Relaxed crystal structures

CsCoO2 (I41/amd), relaxed in r2SCAN+U:
{"group": "I4_1/amd", "origin": 2, "cell": {"a": 5.738, "c": 9.087}, "sites": [["Co", "4a", 0, 0.75, 0.125], ["Cs", "4b", 0, 0.25, 0.375], ["O", "8c", 0, 0, 0]]}

MgNi2Co2O5 (R-3m), relaxed in r2SCAN+U:
{"group": "R-3m", "cell": {"a": 2.989, "c": 36.381}, "sites": [["Mg", "3a", 0, 0, 0], ["Co", "6c", 0, 0, 0.4003], ["Ni", "6c", 0, 0, 0.1995], ["O", "6c", 0, 0, 0.101], ["O", "6c", 0, 0, 0.3008], ["O", "3b", 0, 0, 0.5]]}

ZnNi2Co2O5 (R-3m), relaxed in r2SCAN+U:
{"group": "R-3m", "cell": {"a": 2.997, "c": 36.541}, "sites": [["Zn", "3a", 0, 0, 0], ["Co", "6c", 0, 0, 0.401], ["Ni", "6c", 0, 0, 0.1993], ["O", "6c", 0, 0, 0.1014], ["O", "6c", 0, 0, 0.2995], ["O", "3b", 0, 0, 0.5]]}

LiCoFeO3 (C2/m), relaxed in r2SCAN+U:
{"group": "C2/m", "cell": {"a": 12.714, "b": 2.99, "c": 5.983, "beta": 103.84}, "sites": [["Co", "4i", 0.1744, 0, 0.0988], ["Fe", "4i", 0.4991, 0, 0.2571], ["Li", "4i", 0.8254, 0, 0.4217], ["O", "2a", 0, 0, 0], ["O", "2c", 0, 0, 0.5], ["O", "4i", 0.3426, 0, 0.1624], ["O", "4i", 0.6575, 0, 0.3254]]}
